Relaxed structures: P42/mnm IrO2(110) on P63/mmc GaSe(0001)

4 cells of IrO2(110) on 7 of GaSe(0001), with [001] along [1-100]; the film is strained by +4.0% and +3.0% in the plane and −1.2% along its normal. The learned potential PET-MAD placed the film on the substrate, for up to three pairs of terminations. DFT then relaxed up to 6 Å on each side of the interface, with the rest of the substrate held and the rest of the film rigid, and the same atoms of each slab alone.

The interface (42 Ga, 32 Ir, 64 O and 42 Se atoms), relaxed in r2SCAN+rVV10:
180
Lattice="0 6.5082 0 -13.1512 -3.2541 0 0 0 48" pbc="T T F"
Se -9.395 -1.081 6.564
Se -5.637 -1.081 6.564
Se -11.274 2.173 6.564
Se -7.516 2.173 6.564
Se -3.759 2.173 6.564
Se -0.001 2.173 6.564
Se -1.88 5.427 6.564
Ga -11.275 -2.167 7.727
Ga -9.396 1.087 7.727
Ga -5.638 1.087 7.727
Ga -1.881 1.087 7.727
Ga -7.517 4.341 7.727
Ga -3.76 4.341 7.727
Ga -0.002 4.341 7.727
Ga -11.271 -2.17 10.168
Ga -9.393 1.085 10.168
Ga -5.635 1.085 10.168
Ga -1.878 1.084 10.168
Ga -7.514 4.339 10.168
Ga -3.756 4.339 10.168
Ga 0.001 4.339 10.168
Se -9.394 -1.085 11.329
Se -5.636 -1.085 11.329
Se -11.273 2.169 11.329
Se -7.515 2.169 11.329
Se -3.757 2.169 11.329
Se 0 2.169 11.329
Se -1.879 5.423 11.329
Se -11.273 -2.169 14.589
Se -9.394 1.085 14.589
Se -5.636 1.085 14.589
Se -1.879 1.085 14.589
Se -7.515 4.339 14.589
Se -3.757 4.339 14.589
Se 0 4.339 14.589
Ga -9.394 -1.085 15.748
Ga -5.636 -1.085 15.748
Ga -11.273 2.169 15.748
Ga -7.515 2.169 15.748
Ga -3.757 2.169 15.748
Ga 0 2.169 15.748
Ga -1.879 5.423 15.748
Ga -9.394 -1.085 18.182
Ga -5.636 -1.085 18.182
Ga -11.273 2.169 18.182
Ga -7.515 2.169 18.182
Ga -3.757 2.169 18.182
Ga 0 2.169 18.182
Ga -1.879 5.423 18.182
Se -11.273 -2.169 19.341
Se -9.394 1.085 19.341
Se -5.636 1.085 19.341
Se -1.879 1.085 19.341
Se -7.515 4.339 19.341
Se -3.757 4.339 19.341
Se 0 4.339 19.341
Se -9.394 -1.085 22.601
Se -5.636 -1.085 22.601
Se -11.273 2.169 22.601
Se -7.515 2.169 22.601
Se -3.757 2.169 22.601
Se 0 2.169 22.601
Se -1.879 5.423 22.601
Ga -11.281 -2.175 23.754
Ga -13.144 1.078 23.754
Ga -9.396 1.095 23.771
Ga -5.637 1.076 23.755
Ga -1.876 1.094 23.772
Ga -7.507 4.34 23.765
Ga -3.765 4.341 23.768
Ga -11.284 -2.177 26.184
Ga -13.139 1.079 26.184
Ga -9.391 1.086 26.214
Ga -5.638 1.092 26.188
Ga -1.882 1.085 26.215
Ga -7.515 4.33 26.204
Ga -3.756 4.332 26.209
Se -9.411 -1.091 27.294
Se -3.776 2.167 27.348
Se -1.858 5.417 27.302
Se -13.139 -1.083 27.38
Se -5.638 -1.082 27.394
Se -11.285 2.17 27.376
Se -7.499 2.168 27.354
O -8.996 0.536 29.716
O -2.43 0.534 29.715
O -8.999 3.764 29.713
O -2.426 3.768 29.713
O -11.038 -1.105 30.809
Ir -8.998 -1.104 30.847
O -6.962 -1.105 30.825
O -11.034 2.149 30.84
O -6.963 2.15 30.828
O -4.461 2.149 30.823
O -0.39 2.149 30.84
O -4.461 5.403 30.829
Ir -2.425 5.404 30.848
O -0.386 5.404 30.808
Ir -12.287 -2.732 30.896
Ir -12.288 0.521 30.896
Ir -5.712 0.519 30.896
Ir -8.999 2.15 30.855
Ir -2.424 2.15 30.854
Ir -5.712 3.779 30.897
O -9 0.518 32.043
O -2.424 0.52 32.043
O -9.001 3.781 32.043
O -2.423 3.781 32.043
O -12.289 -2.731 32.797
O -12.288 0.523 32.797
O -5.713 0.524 32.797
O -5.713 3.776 32.797
Ir -12.289 -1.104 33.968
O -10.249 -1.104 33.969
O -7.751 -1.104 33.971
Ir -5.712 -1.104 33.968
Ir -9 0.522 33.969
Ir -2.424 0.523 33.969
O -7.752 2.15 33.968
Ir -12.287 2.15 33.968
O -10.248 2.15 33.967
Ir -5.712 2.15 33.968
O -3.673 2.151 33.967
O -1.176 2.15 33.969
Ir -9 3.778 33.969
Ir -2.424 3.778 33.969
O -3.673 5.405 33.969
O -1.175 5.404 33.97
O -12.287 -2.731 35.145
O -12.287 0.523 35.145
O -5.712 0.523 35.145
O -5.712 3.777 35.145
O -9.002 0.524 35.911
O -2.426 0.524 35.911
O -9.002 3.778 35.911
O -2.426 3.778 35.911
Ir -12.291 -2.728 37.103
O -11.037 -1.102 37.105
Ir -9.002 -1.104 37.101
O -6.968 -1.103 37.107
O -4.461 -1.102 37.105
Ir -12.291 0.526 37.103
Ir -5.715 0.526 37.103
O -11.037 2.152 37.105
Ir -9.002 2.15 37.101
O -6.968 2.151 37.107
O -4.461 2.152 37.105
Ir -2.427 2.15 37.101
O -0.392 2.151 37.107
Ir -5.715 3.78 37.103
Ir -2.427 5.404 37.101
O -0.392 5.405 37.107
O -9.008 0.523 38.27
O -2.433 0.523 38.27
O -9.008 3.777 38.27
O -2.433 3.777 38.27
O -12.292 -2.727 39.039
O -12.292 0.527 39.039
O -5.716 0.527 39.039
O -5.716 3.781 39.039
Ir -9.007 0.528 40.176
Ir -2.431 0.528 40.176
Ir -9.007 3.783 40.176
Ir -2.431 3.783 40.176
Ir -12.293 -1.1 40.268
O -10.251 -1.101 40.311
O -7.762 -1.1 40.305
Ir -5.717 -1.1 40.268
Ir -12.293 2.154 40.268
O -10.251 2.153 40.311
O -7.762 2.155 40.305
Ir -5.717 2.154 40.268
O -3.676 2.153 40.311
O -1.187 2.155 40.305
O -3.676 5.407 40.311
O -1.187 5.408 40.305
O -12.302 -2.726 41.376
O -12.302 0.528 41.376
O -5.726 0.528 41.376
O -5.726 3.782 41.376

The strained slab of P42/mnm IrO2(110) alone (32 Ir and 64 O atoms), relaxed in r2SCAN+rVV10:
96
Lattice="0 6.5082 0 -13.1512 -3.2541 0 0 0 25.6" pbc="T T F"
O -8.999 0.524 6.976
O -2.424 0.523 6.976
O -8.999 3.778 6.977
O -2.423 3.777 6.976
O -11.039 -1.103 8.085
Ir -8.998 -1.103 8.107
O -6.957 -1.103 8.085
O -4.463 -1.103 8.085
O -11.039 2.151 8.085
Ir -8.998 2.151 8.107
O -6.957 2.151 8.085
O -4.463 2.151 8.085
Ir -2.422 2.15 8.107
O -0.382 2.151 8.085
Ir -2.422 5.404 8.107
O -0.382 5.405 8.085
Ir -12.285 -2.73 8.184
Ir -12.285 0.524 8.184
Ir -5.71 0.524 8.184
Ir -5.71 3.778 8.184
O -8.997 0.524 9.305
O -2.421 0.523 9.305
O -8.997 3.778 9.305
O -2.422 3.777 9.305
O -12.286 -2.731 10.077
O -12.286 0.523 10.077
O -5.71 0.523 10.077
O -5.71 3.777 10.077
Ir -12.284 -1.104 11.245
O -10.245 -1.104 11.236
O -7.748 -1.105 11.237
Ir -5.708 -1.104 11.245
Ir -8.996 0.523 11.236
Ir -2.421 0.523 11.236
Ir -12.284 2.15 11.245
O -10.245 2.15 11.236
O -7.748 2.15 11.237
Ir -5.708 2.15 11.245
O -1.172 2.15 11.237
O -3.669 2.15 11.236
Ir -8.996 3.777 11.236
Ir -2.421 3.777 11.236
O -3.669 5.404 11.236
O -1.172 5.404 11.237
O -12.283 -2.732 12.417
O -12.283 0.523 12.417
O -5.707 0.523 12.417
O -5.707 3.777 12.417
O -8.997 0.524 13.183
O -2.421 0.524 13.183
O -8.997 3.778 13.183
O -2.421 3.778 13.183
Ir -12.286 -2.729 14.375
O -11.032 -1.102 14.377
Ir -8.997 -1.104 14.373
O -6.963 -1.103 14.379
O -4.456 -1.103 14.377
Ir -12.286 0.526 14.375
Ir -5.71 0.525 14.375
Ir -8.997 2.15 14.373
Ir -2.422 2.15 14.373
O -11.032 2.152 14.377
O -6.963 2.151 14.379
O -4.456 2.152 14.377
O -0.387 2.151 14.379
Ir -5.71 3.78 14.375
Ir -2.422 5.404 14.373
O -0.387 5.405 14.379
O -9.003 0.523 15.542
O -2.428 0.523 15.542
O -9.003 3.777 15.542
O -2.428 3.777 15.542
O -12.287 -2.727 16.311
O -12.287 0.527 16.311
O -5.711 0.527 16.311
O -5.711 3.781 16.311
Ir -9.002 0.528 17.448
Ir -2.426 0.528 17.448
Ir -9.002 3.782 17.448
Ir -2.426 3.782 17.448
Ir -12.288 -1.1 17.54
Ir -5.712 -1.1 17.54
Ir -12.288 2.154 17.54
Ir -5.712 2.154 17.54
O -10.246 -1.101 17.582
O -7.757 -1.1 17.577
O -10.246 2.153 17.582
O -7.757 2.154 17.577
O -3.671 2.153 17.582
O -1.181 2.154 17.577
O -3.671 5.407 17.582
O -1.181 5.408 17.577
O -12.296 -2.727 18.648
O -12.296 0.528 18.648
O -5.721 0.528 18.648
O -5.721 3.782 18.648
